Relaxed surfaces of Mn5As4 (P-43m)

Miller indices refer to the conventional cell with roughly a = 5.5 Å. A slab's termination, or an adsorbate's site, needn't be the most stable one. Unless it was free, the lattice is the bulk crystal's, which may come from another functional.

A (100) slab (8 As and 10 Mn atoms, net moment 25.9 μB), relaxed in r2SCAN:
18
Lattice="5.4372 0 0 0 5.4372 0 0 0 22.6669" pbc="T T F"
As 4.094 1.343 7.227
As 1.343 4.094 7.227
Mn 1.543 1.543 7.369
Mn 3.894 3.894 7.369
Mn 0 0 8.66
Mn 3.925 1.512 9.992
Mn 1.512 3.925 9.992
As 1.356 1.356 10.093
As 4.081 4.081 10.093
As 4.081 1.356 12.573
As 1.356 4.081 12.573
Mn 1.512 1.512 12.675
Mn 3.925 3.925 12.675
Mn 0 0 14.007
Mn 3.894 1.543 15.298
Mn 1.543 3.894 15.298
As 1.343 1.343 15.439
As 4.094 4.094 15.439

A (210) slab (20 As and 25 Mn atoms, net moment 64.8 μB), relaxed in r2SCAN with the first 19 atoms held:
45
Lattice="5.4372 0 0 0 12.158 0 0 0 27.9638" pbc="T T F"
Mn 0 4.863 11.55
Mn 3.962 0.66 12.003
As 1.374 0.614 12.139
As 4.064 6.706 12.165
Mn 1.475 6.842 12.21
Mn 1.475 10.179 13.322
As 1.374 4.249 13.393
As 4.064 10.315 13.368
Mn 3.962 4.204 13.529
Mn 0 0 13.982
Mn 3.962 7.954 14.435
As 4.064 1.843 14.596
Mn 1.475 1.979 14.641
As 1.374 7.909 14.571
Mn 1.475 5.316 15.754
As 4.064 5.452 15.799
As 1.374 11.544 15.825
Mn 3.962 11.498 15.961
Mn 0 7.295 16.413
As 1.203 11.226 7.436
As 3.974 7.581 8.542
Mn 2.695 9.697 8.5
Mn 5.413 9.597 8.769
Mn 1.175 7.198 9.008
As 1.147 4.758 9.393
Mn 3.67 5.339 9.755
As 4.004 11.381 9.807
Mn 1.254 11.706 9.863
As 1.325 9.088 10.858
As 4.016 3.027 11.049
Mn 1.508 2.888 11.091
Mn 4.012 9.035 11.078
Mn 4.012 3.123 16.885
As 4.016 9.131 16.914
Mn 1.508 9.27 16.872
As 1.325 3.07 17.105
Mn 1.254 0.452 18.101
As 4.004 0.777 18.157
Mn 3.67 6.819 18.209
As 1.147 7.4 18.571
Mn 1.175 4.96 18.955
Mn 5.413 2.561 19.194
As 3.974 4.577 19.422
Mn 2.695 2.461 19.464
As 1.203 0.932 20.528

A (310) slab (24 As and 30 Mn atoms, net moment 77.9 μB), relaxed in r2SCAN with the first 22 atoms held:
54
Lattice="5.4372 0 0 0 17.194 0 0 0 26.6081" pbc="T T F"
Mn 1.475 1.573 11.512
As 4.064 1.701 11.576
As 4.064 10.334 11.594
Mn 1.475 10.463 11.658
Mn 3.962 16.407 12.298
Mn 0 3.439 12.444
As 1.374 16.343 12.426
As 1.374 7.728 12.462
Mn 3.962 7.664 12.59
Mn 1.475 13.609 13.231
As 4.064 5.176 13.313
As 4.064 13.737 13.295
Mn 1.475 5.304 13.377
Mn 3.962 11.249 14.018
As 1.374 11.185 14.146
As 1.374 2.57 14.182
Mn 0 15.475 14.164
Mn 3.962 2.506 14.31
As 4.064 0.018 15.032
Mn 1.475 8.451 14.95
As 4.064 8.579 15.014
Mn 1.475 0.146 15.096
As 1.185 15.347 7.58
As 3.881 11.566 8.117
As 1.135 8.53 8.328
Mn 2.599 13.64 8.456
Mn 5.316 13.541 8.595
Mn 0.936 10.989 8.672
Mn 3.463 9.228 9.112
As 3.948 15.228 9.886
Mn 1.461 6.548 10.005
As 4.042 6.853 10.069
Mn 1.183 15.501 10.052
As 1.263 4.09 10.533
Mn 0.138 8.701 10.55
As 1.267 12.8 10.615
Mn 3.825 4.346 10.716
Mn 3.965 12.795 10.882
Mn 3.965 6.118 15.726
Mn 3.825 14.568 15.892
As 1.267 6.113 15.993
Mn 0.138 10.212 16.058
As 1.263 14.823 16.075
As 4.042 12.06 16.539
Mn 1.183 3.413 16.556
Mn 1.461 12.366 16.603
As 3.948 3.685 16.722
Mn 3.463 9.685 17.496
Mn 0.936 7.925 17.936
Mn 5.316 5.373 18.013
Mn 2.599 5.273 18.152
As 1.135 10.383 18.28
As 3.881 7.347 18.491
As 1.185 3.566 19.028

A (111) slab (32 As and 40 Mn atoms, net moment 98.1 μB), relaxed in r2SCAN with the first 28 atoms held:
72
Lattice="7.6894 0 0 0 13.3184 0 0 0 26.8367" pbc="T T F"
As 1.942 1.121 11.774
As 5.747 1.121 11.774
As 0 4.439 11.807
As 3.845 4.416 11.774
As 1.902 7.781 11.774
As 5.787 7.781 11.774
As 0 11.075 11.774
As 3.845 11.099 11.807
Mn 0 0 12.567
Mn 3.845 6.659 12.567
Mn 3.845 2.22 13.152
Mn 0 8.879 13.152
Mn 0 2.408 13.418
Mn 1.759 5.455 13.418
Mn 5.93 5.455 13.418
Mn 3.845 9.068 13.418
Mn 2.086 12.114 13.418
Mn 5.604 12.114 13.418
As 0 0 14.946
As 1.902 3.341 14.913
As 5.787 3.341 14.913
As 0 6.636 14.913
As 3.845 6.659 14.946
As 1.942 10 14.913
As 5.747 10 14.913
As 3.845 13.295 14.913
Mn 3.845 2.22 15.706
Mn 0 8.879 15.706
Mn 0 10.416 7.492
Mn 0 4.378 8.154
As 1.774 11.893 8.226
As 5.915 11.893 8.226
As 3.845 2.77 8.71
Mn 2.277 0.892 8.831
Mn 5.412 0.892 8.831
As 0 2.004 8.757
As 3.845 9.152 8.874
As 1.936 5.596 8.991
As 5.753 5.596 8.991
As 0 8.58 8.956
Mn 3.845 11.569 9.305
Mn 0 12.83 9.909
Mn 3.845 6.9 9.963
Mn 1.907 3.458 10.326
Mn 5.782 3.458 10.326
Mn 1.825 9.878 10.255
Mn 5.864 9.878 10.255
Mn 0 6.537 10.351
Mn 3.845 0.058 10.947
Mn 0 4.514 16.218
Mn 3.845 4.729 16.268
Mn 3.845 11.15 16.262
Mn 1.74 0.771 16.485
Mn 5.949 0.771 16.485
Mn 0 11.259 16.646
Mn 2.158 8.015 16.982
Mn 5.532 8.015 16.982
As 1.722 5.596 17.826
As 5.968 5.596 17.826
Mn 2.334 3.134 17.859
Mn 5.355 3.134 17.859
As 0 9.084 18.091
As 0 2.029 18.182
As 2.132 12.107 18.155
As 5.558 12.107 18.155
Mn 3.845 0.754 18.369
As 3.845 7.973 18.902
Mn 3.845 10.383 18.854
Mn 0 4.333 19.039
Mn 0 13.007 19.068
Mn 3.845 5.375 19.152
As 3.845 2.876 19.806

A (211) slab (40 As and 50 Mn atoms, net moment 126.9 μB), relaxed in r2SCAN with the first 28 atoms held:
90
Lattice="9.4175 0 0 0 15.3788 0 0 0 25.4019" pbc="T T F"
Mn 7.13 0 11.391
Mn 7.13 7.689 11.391
As 2.346 0 11.603
Mn 0 3.845 11.579
As 2.379 3.845 11.579
Mn 6.863 3.845 11.579
As 2.346 7.689 11.603
Mn 0 11.534 11.579
As 2.379 11.534 11.579
Mn 6.863 11.534 11.579
As 5.485 1.942 12.678
As 5.485 5.747 12.678
As 5.485 9.632 12.678
As 5.485 13.436 12.678
Mn 0.851 1.759 12.784
Mn 0.851 5.93 12.784
Mn 0.851 9.448 12.784
Mn 0.851 13.62 12.784
Mn 3.991 3.845 13.611
Mn 3.991 11.534 13.611
Mn 3.724 0 13.799
Mn 6.278 0 13.799
As 8.657 0 13.799
As 8.625 3.845 13.822
Mn 3.724 7.689 13.799
Mn 6.278 7.689 13.799
As 8.657 7.689 13.799
As 8.625 11.534 13.822
As 7.752 3.659 7.027
As 7.907 15.258 7.208
As 1.298 1.912 7.74
Mn 4.362 5.496 7.871
As 1.908 5.71 8.089
Mn 6.87 1.779 8.39
As 2.058 9.57 8.407
As 2.099 13.644 8.437
Mn 6.999 5.399 8.545
Mn 6.824 13.663 8.686
Mn 0.038 3.836 8.781
Mn 2.893 0.512 9.007
Mn 2.755 3.502 8.966
As 5.6 7.408 9.017
Mn 6.586 9.658 8.95
Mn 0.237 15.345 9.024
Mn 3.17 7.59 9.208
As 5.276 3.633 9.296
Mn 1.047 11.615 9.266
As 5.381 11.711 9.408
As 5.291 0.095 9.525
Mn 0.661 7.686 9.508
As 8.641 9.623 10.333
As 8.612 5.761 10.43
Mn 3.795 9.818 10.433
As 8.63 13.473 10.428
As 8.548 1.909 10.468
Mn 3.766 13.478 10.469
Mn 3.978 5.653 10.698
Mn 3.923 1.9 10.864
As 2.483 9.951 14.66
As 2.414 5.715 14.845
Mn 6.834 5.223 14.885
As 2.421 1.942 15.028
As 2.475 13.413 15.131
Mn 7.455 9.676 15.153
Mn 7.757 1.89 15.339
Mn 4.974 13.486 15.339
Mn 7.786 13.451 15.333
Mn 4.892 1.806 15.387
Mn 1.33 7.969 15.476
Mn 4.608 9.253 15.903
Mn 0.812 11.47 15.863
Mn 0.899 0.027 16.043
Mn 0.506 4.352 15.978
As 5.988 7.266 16.219
As 6.258 15.353 16.321
As 5.879 11.447 16.408
Mn 3.114 3.931 16.524
As 5.571 3.781 16.584
Mn 8.378 7.014 16.594
Mn 3.357 11.453 16.646
Mn 3.599 6.846 16.921
As 9.389 2.112 17.231
As 9.229 9.387 17.185
As 9.365 13.377 17.338
Mn 7.765 3.96 17.603
Mn 7.959 11.439 17.79
As 3.173 9.248 17.965
Mn 1.356 7.633 18.18
As 0.059 5.548 18.346
As 2.525 5.256 18.597
